Relaxed crystal structures

Ti2Te3S3 (Pm), relaxed in r2SCAN+rVV10:
{"group": "Pm", "cell": {"a": 5.416, "b": 3.566, "c": 9.681, "beta": 96.47}, "sites": [["Ti", "1a", 0, 0, 0], ["Ti", "1b", 0.4304, 0.5, 0.6464], ["Te", "1a", 0.1352, 0, 0.4762], ["Te", "1a", 0.4745, 0, 0.8801], ["Te", "1b", 0.9549, 0.5, 0.7719], ["S", "1a", 0.613, 0, 0.5134], ["S", "1b", 0.22, 0.5, 0.1432], ["S", "1b", 0.8395, 0.5, 0.1456]]}

Zr2Se3S3 (Pm), relaxed in rev-vdW-DF2:
{"group": "Pm", "cell": {"a": 5.327, "b": 3.696, "c": 9.329, "beta": 97.29}, "sites": [["Zr", "1a", 0, 0, 0], ["Zr", "1b", 0.4305, 0.5, 0.6756], ["Se", "1a", 0.1785, 0, 0.4917], ["Se", "1a", 0.4768, 0, 0.8953], ["Se", "1b", 0.9529, 0.5, 0.7808], ["S", "1a", 0.6061, 0, 0.5184], ["S", "1b", 0.2373, 0.5, 0.162], ["S", "1b", 0.8442, 0.5, 0.1677]]}

Zr2SeS5 (Pm), relaxed in r2SCAN+rVV10:
{"group": "Pm", "cell": {"a": 5.152, "b": 3.657, "c": 9.234, "beta": 97.79}, "sites": [["Zr", "1a", 0, 0, 0], ["Zr", "1b", 0.4278, 0.5, 0.6976], ["Se", "1a", 0.1712, 0, 0.5054], ["S", "1a", 0.4755, 0, 0.9014], ["S", "1b", 0.9519, 0.5, 0.7969], ["S", "1a", 0.6059, 0, 0.5359], ["S", "1b", 0.2444, 0.5, 0.1694], ["S", "1b", 0.8436, 0.5, 0.1728]]}

Hf2SeS5 (Pm), relaxed in r2SCAN+rVV10:
{"group": "Pm", "cell": {"a": 5.108, "b": 3.617, "c": 9.207, "beta": 97.86}, "sites": [["Hf", "1a", 0, 0, 0], ["Hf", "1b", 0.4265, 0.5, 0.6974], ["Se", "1a", 0.1666, 0, 0.5057], ["S", "1a", 0.4748, 0, 0.9002], ["S", "1b", 0.9514, 0.5, 0.7979], ["S", "1a", 0.6075, 0, 0.5378], ["S", "1b", 0.2468, 0.5, 0.1686], ["S", "1b", 0.8403, 0.5, 0.1712]]}

Zr2SeS5 (Pm), relaxed in r2SCAN+rVV10:
{"group": "Pm", "cell": {"a": 5.255, "b": 3.661, "c": 9.07, "beta": 97.4}, "sites": [["Zr", "1a", 0, 0, 0], ["Zr", "1b", 0.4293, 0.5, 0.681], ["S", "1a", 0.191, 0, 0.5118], ["Se", "1a", 0.4785, 0, 0.9016], ["S", "1b", 0.9527, 0.5, 0.7883], ["S", "1a", 0.5851, 0, 0.5078], ["S", "1b", 0.2375, 0.5, 0.1719], ["S", "1b", 0.8443, 0.5, 0.1751]]}
